Relaxed surfaces of La4Cu2Si3PdClH (R3m)

Miller indices refer to the conventional cell with roughly a = 4.2 Å, c = 48.7 Å. A slab's termination, or an adsorbate's site, needn't be the most stable one. Unless it was free, the lattice is the bulk crystal's, which may come from another functional.

A (0001) slab (1 Cl, 2 Cu, 1 H, 4 La, 1 Pd and 3 Si atoms), relaxed in r2SCAN with the first 6 atoms held:
12
Lattice="4.2597 0 0 -2.1299 3.689 0 0 0 29.8103" pbc="T T F"
Cu 0 0 11.85
H 0 0 13.601
La 2.13 1.23 13.841
Cu 0 0 15.804
Si 0 2.459 15.992
La 2.13 1.23 17.956
Cl 0 0 8.04
La 2.13 1.23 9.694
Si 0 2.459 11.528
Pd 0 2.459 20.025
Si 0 0 20.245
La 2.13 1.23 21.947

A (0 1 -1 11) slab (4 Cl, 8 Cu, 4 H, 16 La, 4 Pd and 12 Si atoms), relaxed in r2SCAN with the first 24 atoms held:
48
Lattice="4.2597 0 0 2.1299 21.1025 0 0 0 25.5666" pbc="T T F"
Cu 4.26 1.386 10.664
Si 2.13 7.126 10.652
La 4.26 9.287 10.854
Cu 4.26 17.089 10.961
La 2.13 3.826 11.099
Cl 2.13 11.631 11.209
La 2.13 19.405 11.294
Pd 4.26 6.24 11.513
La 4.26 13.933 11.53
Si 2.13 0.742 11.729
Si 2.13 16.036 11.684
H 4.26 18.433 12.084
Si 4.26 4.761 13.483
Cu 4.26 20.124 13.496
La 2.13 6.922 13.686
Cu 2.13 14.724 13.793
La 4.26 1.461 13.931
Cl 4.26 9.266 14.041
La 4.26 17.041 14.125
Pd 2.13 3.875 14.345
La 2.13 11.568 14.361
Si 4.26 13.671 14.515
Si 2.13 19.48 14.56
H 2.13 16.068 14.915
Si 4.26 9.601 7.877
La 2.13 11.546 8.06
Cu 2.13 3.684 8.201
Cl 4.26 13.914 8.294
La 4.26 6.336 8.431
Cu 2.13 19.25 8.48
La 2.13 0.58 8.555
Pd 2.13 8.558 8.594
La 2.13 16.244 8.724
Si 4.26 3.037 8.787
Si 4.26 18.35 8.79
H 2.13 20.812 9.09
Si 2.13 2.224 16.219
Cu 2.13 17.915 16.435
La 4.26 4.501 16.488
La 4.26 20.249 16.647
Cu 4.26 12.415 16.681
Cl 2.13 6.942 16.91
La 2.13 14.783 16.948
La 4.26 9.397 17.114
Si 4.26 17.18 17.136
Pd 4.26 1.741 17.203
Si 2.13 11.309 17.243
H 4.26 13.763 17.638

A (11-20) slab (5 Cl, 10 Cu, 5 H, 20 La, 5 Pd and 15 Si atoms), relaxed in r2SCAN:
60
Lattice="7.3781 0 0 2.4594 16.1972 0 0 0 24.1595" pbc="T T F"
Si 2.232 4.536 7.614
La 7.108 6.017 7.746
H 4.86 14.124 7.714
Si 5.072 0.255 7.922
La 7.381 2.187 7.91
Pd 4.689 4.195 7.91
Si 7.505 11.8 7.879
Cl 4.87 8.22 8
La 2.47 10.2 7.955
La 2.342 14.209 7.962
Cu 5.199 12.45 8.123
Cu 5.204 15.912 8.09
La 3.657 2.171 9.85
La 3.61 6.14 9.83
Si 1.215 0.134 9.935
Pd 1.201 4.255 9.916
Si 6.119 4.342 9.934
Cl 8.581 8.187 9.865
La 6.176 10.147 9.906
Cu 6.183 0.114 10.023
Si 3.703 11.911 9.963
Cu 8.659 12.167 10.025
H 8.641 13.885 9.985
La 6.237 14.223 10.061
Cu 2.488 0.07 12.08
Si 4.947 0.197 12.08
La 7.4 2.214 12.08
Pd 4.899 4.246 12.08
Si 2.432 4.403 12.08
La 7.335 6.143 12.08
Cl 4.901 8.158 12.08
La 2.479 10.124 12.08
Si 7.411 11.843 12.08
Cu 4.953 12.186 12.08
H 4.925 13.93 12.08
La 2.499 14.226 12.08
Cu 6.183 0.114 14.136
Cu 8.659 12.167 14.134
La 6.237 14.223 14.099
Si 1.215 0.134 14.224
Pd 1.201 4.255 14.243
Si 6.119 4.342 14.226
Si 3.703 11.911 14.197
H 8.641 13.885 14.175
La 3.657 2.171 14.31
La 3.61 6.14 14.329
Cl 8.581 8.187 14.295
La 6.176 10.147 14.253
Cu 5.199 12.45 16.037
Cu 5.204 15.912 16.07
Si 5.072 0.255 16.237
La 7.381 2.187 16.249
Pd 4.689 4.195 16.249
Cl 4.87 8.22 16.159
La 2.47 10.2 16.205
La 2.342 14.209 16.197
Si 7.505 11.8 16.28
La 7.108 6.017 16.414
H 4.86 14.124 16.446
Si 2.232 4.536 16.545

A (0001) slab (1 Cl, 2 Cu, 1 H, 4 La, 1 Pd and 3 Si atoms), relaxed in r2SCAN with the first 5 atoms held:
12
Lattice="4.2597 0 0 -2.1299 3.689 0 0 0 29.865" pbc="T T F"
La 0 0 11.869
Cu 0 2.459 13.832
Si 2.13 1.23 14.02
La 0 0 15.984
Pd 2.13 1.23 18.102
La 0 0 7.809
Si 2.13 1.23 9.474
Cu 0 2.459 9.86
H 0 2.459 11.585
Si 0 2.459 18.215
La 0 0 20.15
Cl 2.13 1.23 21.824

A (11-29) slab (6 Cl, 12 Cu, 6 H, 24 La, 6 Pd and 18 Si atoms), relaxed in r2SCAN with the first 29 atoms held:
72
Lattice="7.3781 0 0 -1.2297 17.4119 0 0 0 28.5421" pbc="T T F"
Cu 1.23 9.583 12.008
Si 3.689 9.758 12.077
La 2.459 16.119 12.296
Si 0 4.802 12.411
Cu 4.919 5.123 12.538
La 6.148 11.584 12.797
Cl 1.23 0.592 13.04
H 4.919 6.752 13.18
La 2.459 6.975 13.268
Pd 3.689 13.555 13.574
Si 1.23 13.673 13.621
La 6.148 2.427 13.764
Cu 4.919 8.801 13.989
Si 0 8.976 14.058
La 6.148 15.337 14.278
Si 3.689 4.02 14.392
Cu 1.23 4.341 14.519
La 2.459 10.802 14.778
Cl 3.689 17.223 15.021
H 1.23 5.97 15.162
La 6.148 6.193 15.25
Pd 0 12.773 15.556
Si 4.919 12.892 15.603
La 2.459 1.645 15.745
Cu 1.23 8.02 15.97
Si 3.689 8.194 16.039
La 2.459 14.556 16.259
Si 0 3.239 16.374
Cu 4.919 3.56 16.5
La 2.284 4.678 8.036
Si 0.051 6.241 8.517
Cu 5.117 6.72 8.93
Cl 1.112 2.187 9.103
H 4.821 8.441 9.161
La 2.315 8.473 9.419
Si 1.223 15.386 9.628
Pd 3.58 15.055 9.796
La 6.155 3.936 9.869
Cu 5.159 10.019 10.187
Si 0.111 10.516 10.186
La 6.138 16.755 10.218
Si 3.661 5.555 10.447
Cu 1.254 5.827 10.637
La 2.375 12.461 10.779
Cl 5.011 1.361 11.151
H 1.24 7.453 11.2
La 6.2 7.717 11.359
Pd 0.051 14.317 11.526
Si 4.982 14.44 11.662
La 2.466 3.129 11.799
La 6.148 10.056 16.742
Cl -0.113 16.405 16.975
H 4.927 5.18 17.131
La 2.512 5.443 17.142
Pd 3.705 11.942 17.541
Si 1.251 12.055 17.598
La 6.051 0.895 17.656
Cu 4.935 7.329 17.897
Si -0.027 7.373 18.027
La 6.094 13.696 18.232
Si 3.752 2.423 18.292
Cu 1.457 3.091 18.292
La 2.428 9.212 18.731
Cl 3.774 15.534 18.962
La 6.012 4.669 19.11
H 1.138 4.504 19.295
Pd -0.07 11.318 19.525
Cu 1.478 6.335 19.611
Si 4.842 11.184 19.712
Si 3.811 6.774 19.963
La 2.508 12.88 20.115
La 6.03 8.544 20.517

A (11-26) slab (5 Cl, 10 Cu, 5 H, 20 La, 5 Pd and 15 Si atoms), relaxed in r2SCAN with the first 27 atoms held:
60
Lattice="7.3781 0 0 2.4594 16.7479 0 0 0 26.9818" pbc="T T F"
Cl 4.919 4.679 11.438
Cu 8.608 12.942 11.409
Si 3.689 13.124 11.457
La 2.459 6.586 11.94
La 6.148 15.023 11.956
Si 7.378 8.242 12.375
Pd 1.23 0.324 12.495
Si 6.148 0.447 12.527
Cu 4.919 8.576 12.463
H 4.919 10.27 12.908
La 3.689 2.177 12.982
La 2.459 10.502 12.97
Cl 1.23 4.137 13.498
Cu 4.919 12.401 13.469
Si 7.378 12.582 13.517
La 6.148 6.044 13.999
La 2.459 14.481 14.016
Si 3.689 7.701 14.435
Cu 1.23 8.035 14.523
Pd 7.378 16.53 14.555
Si 4.919 16.653 14.587
La 7.378 1.635 15.042
H 8.608 9.728 14.968
La 6.148 9.96 15.029
Cu 8.608 11.859 15.529
Cl 4.919 3.595 15.558
Si 3.689 12.04 15.576
La 2.275 7.653 8.032
Si 7.419 9.255 8.326
Cu 5.11 9.783 8.677
H 4.829 11.526 8.713
La 2.325 11.566 8.956
Cl 1.103 5.299 9.404
Cu 5.194 13.188 9.539
Si 7.517 13.746 9.471
La 6.138 7.127 9.94
La 2.474 15.599 10.025
Si 3.654 8.826 10.326
Si 2.332 1.122 10.391
Cu 8.613 9.102 10.482
Pd 4.764 0.745 10.556
La 7.283 2.623 10.82
H 8.608 10.799 10.862
La 6.187 11.037 10.993
La 2.356 5.521 15.994
La 6.15 13.937 16.219
Si 7.438 7.107 16.434
Cu 5.122 7.731 16.378
Pd 3.709 15.909 16.602
Si 8.635 16.072 16.641
La 2.323 9.43 16.997
La 3.647 1.036 17.122
H 4.823 9.274 17.196
Cu 5.17 11.162 17.313
Cl 1.322 2.963 17.549
Si 7.517 11.564 17.614
La 2.435 13.479 18.069
Pd 7.266 15.539 18.606
Si 4.793 15.605 18.888
La 7.382 0.472 19.073

A (10-17) slab (4 Cl, 8 Cu, 4 H, 16 La, 4 Pd and 12 Si atoms), relaxed in r2SCAN with the first 17 atoms held:
48
Lattice="4.2597 0 0 -2.1299 18.3423 0 0 0 28.4838" pbc="T T F"
Cl 2.13 10.125 12.298
Si 0 1.308 12.807
H 0 16.961 12.843
La 2.13 3.618 12.971
Si 0 6.179 13.003
La 2.13 13.021 13.544
Cu 0 15.415 13.664
Pd 2.13 6.643 14.149
La 0 8.912 14.335
Si 2.13 15.687 14.912
La 0 18.327 14.902
Cu 0 2.296 15.066
Cl 0 11.856 15.556
H 0 0.35 16.1
Si 2.13 3.039 16.064
La 0 5.35 16.229
Si 2.13 7.91 16.26
La 0 5.645 8.063
Si 2.13 12.648 8.404
La 0 14.88 8.477
Cu 2.13 17.173 9.053
Cl 0 8.358 9.153
H 2.13 15.51 9.457
Si 0 18.017 9.529
Si 2.13 4.426 9.575
La 0 1.84 9.715
La 0 11.383 9.952
Cu 2.13 13.745 10.528
Pd 0 4.842 10.886
La 2.13 7.188 11.115
Si 0 13.994 11.654
Cu 2.13 0.631 11.802
La 2.13 16.589 11.788
La 0 14.648 16.77
Cu 2.13 17.122 16.85
Pd 0 8.349 17.511
La 2.13 10.595 17.783
Si 0 17.291 18.018
La 0 1.793 18.205
Cu 2.13 4.104 18.315
Cl 2.13 13.618 18.689
Si 0 4.845 19.143
La 2.13 6.997 19.529
H 2.13 1.916 19.636
Si 0 9.468 19.698
Cu 2.13 0.309 19.845
La 2.13 16.377 19.874
Pd 2.13 9.918 20.584

A (1 0 -1 10) slab (4 Cl, 8 Cu, 4 H, 16 La, 4 Pd and 12 Si atoms), relaxed in r2SCAN with the first 19 atoms held:
48
Lattice="4.2597 0 0 0 20.3362 0 0 0 27.1107" pbc="T T F"
Si 2.13 2.773 11.399
La 2.13 10.885 11.416
Si 0 8.578 11.624
La 0 16.329 11.915
H 2.13 5.929 12.091
Pd 2.13 14.059 12.094
Cl 0 19.431 12.648
Cu 2.13 4.535 13.149
La 0 2.152 13.414
Cu 0 9.915 13.696
La 2.13 7.608 13.904
Si 2.13 15.648 13.976
Si 0 5.004 14.337
La 0 13.116 14.354
Si 2.13 10.808 14.562
La 2.13 18.56 14.853
H 0 8.16 15.029
Pd 0 16.29 15.032
Cl 2.13 1.325 15.586
La 2.13 3.228 8.125
Cu 0 5.602 8.303
Si 2.13 11.121 8.303
Si 0 0.997 8.394
La 0 8.727 8.452
Si 2.13 6.495 8.642
Pd 0 11.981 8.922
H 0 4.018 8.952
La 2.13 14.126 8.972
Cl 2.13 17.186 9.837
La 2.13 20.272 10.1
Cu 0 2.372 10.333
Cu 2.13 7.809 10.707
Si 0 13.379 10.986
La 0 5.415 11.098
Cu 0 6.728 16.026
La 2.13 4.264 16.342
Cu 2.13 12.308 16.587
La 0 9.975 16.861
Si 0 17.879 16.936
Si 2.13 7.079 17.148
Si 0 13.213 17.306
La 2.13 15.337 17.344
La 0 0.353 17.688
Pd 2.13 18.592 17.903
H 2.13 10.286 18.306
Cl 0 3.471 18.445
Cu 2.13 8.725 18.708
La 0 6.472 19.112

A (11-23) slab (5 Cl, 10 Cu, 5 H, 20 La, 5 Pd and 15 Si atoms), relaxed in r2SCAN with the first 24 atoms held:
60
Lattice="7.3781 0 0 -1.2297 16.3366 0 0 0 25.9413" pbc="T T F"
La 0 1.008 10.996
Pd 4.919 3.109 11.272
Si 2.459 3.235 11.289
La 0 5.008 11.522
Cl 4.919 7.018 11.786
La 2.459 8.973 12.043
Si 0 10.671 12.267
Cu 4.919 11.014 12.312
H 4.919 12.75 12.54
La 2.459 12.988 12.571
Cu 4.919 14.934 12.827
Si 0 15.12 12.852
La 3.689 0.731 13.108
Pd 1.23 2.831 13.384
Si 6.148 2.957 13.401
La 3.689 4.731 13.634
Cl 1.23 6.74 13.898
La 6.148 8.696 14.155
Si 3.689 10.394 14.378
Cu 1.23 10.736 14.423
H 1.23 12.472 14.652
La 6.148 12.71 14.683
Cu 1.23 14.657 14.939
Si 3.689 14.843 14.963
La 2.392 9.534 8.009
Si 0.096 11.139 8.124
H 4.855 13.461 8.216
Cu 5.157 11.724 8.406
La 2.33 13.53 8.468
Si 0.159 15.771 8.749
Cu 5.208 15.205 8.833
La 3.708 1.359 9.016
Si 5.992 3.706 9.08
Pd 1.039 3.317 9.3
La 3.517 5.208 9.36
Cl 1.244 7.379 9.737
La 6.144 9.207 9.923
Si 3.683 11.003 10.173
Cu 1.253 11.256 10.287
H 1.241 12.97 10.439
La 6.208 13.252 10.549
Si 3.666 15.347 10.711
Cu 1.257 15.295 10.803
La -0.009 0.463 15.323
Pd 4.921 2.495 15.51
Si 2.46 2.624 15.499
La -0.059 4.409 15.929
Cl 4.808 6.375 15.96
La 2.372 8.457 16.221
Cu 5.118 10.68 16.303
Si 0.052 10.068 16.432
La 2.304 12.433 16.712
Cu 5.163 14.182 16.799
H 4.812 12.303 16.933
Si 0.123 14.63 17.045
La 3.688 0.207 17.243
Pd 1.074 2.188 17.497
Si 5.99 2.407 17.804
Cl 1.522 6.19 17.85
La 3.538 3.998 17.856

A (0 1 -1 11) slab (8 Cl, 16 Cu, 8 H, 32 La, 8 Pd and 24 Si atoms), relaxed in r2SCAN with the first 38 atoms held:
96
Lattice="8.5195 0 0 2.1299 21.1025 0 0 0 26.9661" pbc="T T F"
Cu 4.26 1.386 12.064
Cu 8.519 1.386 12.064
Si 2.13 7.126 12.051
Si 6.39 7.126 12.051
La 4.26 9.287 12.254
La 8.519 9.287 12.254
Cu 4.26 17.089 12.361
Cu 8.519 17.089 12.361
La 2.13 3.826 12.499
La 6.39 3.826 12.499
Cl 2.13 11.631 12.609
Cl 6.39 11.631 12.609
La 2.13 19.405 12.693
La 6.39 19.405 12.693
Pd 4.26 6.24 12.913
Pd 8.519 6.24 12.913
La 4.26 13.933 12.929
La 8.519 13.933 12.929
Si 2.13 0.742 13.128
Si 6.39 0.742 13.128
Si 2.13 16.036 13.083
Si 6.39 16.036 13.083
H 4.26 18.433 13.483
H 8.519 18.433 13.483
Si 4.26 4.761 14.883
Si 8.519 4.761 14.883
Cu 4.26 20.124 14.895
Cu 8.519 20.124 14.895
La 2.13 6.922 15.085
La 6.39 6.922 15.085
Cu 2.13 14.724 15.192
Cu 6.39 14.724 15.192
La 4.26 1.461 15.33
La 8.519 1.461 15.33
Cl 4.26 9.266 15.44
Cl 8.519 9.266 15.44
La 4.26 17.041 15.525
La 8.519 17.041 15.525
H 6.389 2.181 8.128
Cu 6.389 3.307 9.297
Si 4.259 9.585 9.27
Si 8.52 9.582 9.271
La 2.127 11.53 9.451
La 6.392 11.53 9.45
Cu 2.13 3.583 9.573
Cl 4.259 13.899 9.694
Cl 8.519 13.904 9.693
La 6.39 0.555 9.869
La 4.269 6.326 9.861
La 8.51 6.325 9.863
Cu 2.129 19.231 9.878
Cu 6.391 19.231 9.878
La 2.13 0.573 9.991
Pd 2.13 8.543 9.99
Pd 6.389 8.546 9.99
La 2.128 16.23 10.123
La 6.39 16.23 10.123
Si 4.26 18.343 10.19
Si 8.519 18.313 10.165
Si 4.274 3.148 10.319
Si 8.505 3.146 10.318
H 2.126 20.798 10.454
H 6.394 20.798 10.454
La 2.152 11.638 15.654
La 6.367 11.639 15.654
Pd 2.13 3.885 15.865
Pd 6.389 3.888 15.877
Si 4.26 13.74 15.918
Si 8.519 13.742 15.937
Si 2.13 19.496 15.947
Si 6.39 19.496 15.946
H 2.127 16.024 16.264
H 6.393 16.024 16.264
Si 2.13 2.168 17.65
Si 6.389 2.157 17.651
Cu 8.52 12.276 17.837
Cu 2.118 17.885 17.801
Cu 6.402 17.885 17.801
La 4.259 4.48 17.911
La 8.52 4.475 17.913
Cu 4.26 12.42 18.025
La 4.26 20.197 18.044
La 8.519 20.187 18.043
Cl 2.132 6.973 18.32
Cl 6.389 6.977 18.318
La 2.204 14.826 18.343
La 6.317 14.826 18.342
La 4.26 9.435 18.456
La 8.52 9.406 18.508
Si 4.26 17.104 18.529
Pd 4.259 1.717 18.636
Pd 8.52 1.714 18.635
Si 2.109 11.361 18.576
Si 6.411 11.361 18.576
Si 8.52 17.059 18.558
H 4.26 13.723 19.041

A (1 1 -2 12) slab (6 Cl, 12 Cu, 6 H, 24 La, 6 Pd and 18 Si atoms), relaxed in r2SCAN with the first 36 atoms held:
72
Lattice="7.3781 0 0 2.4594 18.3011 0 0 0 27.9513" pbc="T T F"
H 1.23 3.449 11.478
La 6.148 3.662 11.59
La 2.459 8.295 11.62
La 6.148 12.857 11.613
La 4.919 17.388 11.59
Si 7.378 0.602 12.387
Cu 4.919 0.908 12.548
Cu 1.23 5.399 12.504
Si 3.689 5.565 12.591
Pd 7.378 10.169 12.606
Cl 3.689 14.651 12.557
Si 4.919 10.283 12.666
H 4.919 2.458 13.363
La 2.459 2.67 13.475
La 6.148 7.303 13.505
La 2.459 11.865 13.498
La 8.608 16.396 13.475
Si 6.148 17.912 14.272
Cu 4.919 4.408 14.389
Cl 7.378 13.659 14.442
Cu 3.689 18.218 14.433
Si 7.378 4.574 14.476
Pd 3.689 9.178 14.491
Si 8.608 9.291 14.551
H 1.23 1.466 15.248
La 6.148 1.679 15.36
La 2.459 6.312 15.39
La 6.148 10.874 15.383
La 4.919 15.405 15.36
Si 2.459 16.921 16.157
Cu 1.23 3.416 16.274
Cl 3.689 12.668 16.327
Cu 7.378 17.226 16.318
Si 3.689 3.582 16.361
Pd 7.378 8.186 16.376
Si 4.919 8.3 16.436
La 2.276 0.967 8.026
Si 7.426 2.479 8.66
Cl 3.564 16.665 8.838
Si 4.884 12.299 8.868
Pd 7.251 11.997 9.01
Cu 5.108 2.884 9.089
H 4.825 4.553 9.526
La 2.443 13.633 9.535
La 6.142 0.035 9.767
La 2.365 4.592 9.806
La 6.245 9.399 9.864
Si 3.655 1.627 10.518
Pd 3.753 11.039 10.644
Cu 1.233 1.861 10.736
Cu 5.089 6.207 10.731
Si 7.45 6.637 10.74
Cl 7.462 15.618 10.748
Si 8.703 11.228 10.797
H 4.929 0.427 17.063
La 2.52 0.711 17.134
La 8.516 14.488 17.214
La 6.135 5.352 17.258
La 2.398 9.832 17.26
Si 6.203 15.919 17.984
Cu 3.898 16.577 18.065
Si 7.333 2.581 18.17
Cu 4.946 2.668 18.168
Pd 3.59 7.323 18.241
Cl 7.465 11.58 18.171
Si 1.135 7.183 18.464
La 6.174 8.819 19.043
La 8.42 18.177 19.046
La 2.27 4.323 19.122
H 3.553 17.89 19.213
Cu 1.407 1.339 19.601
Si 3.692 1.826 19.888
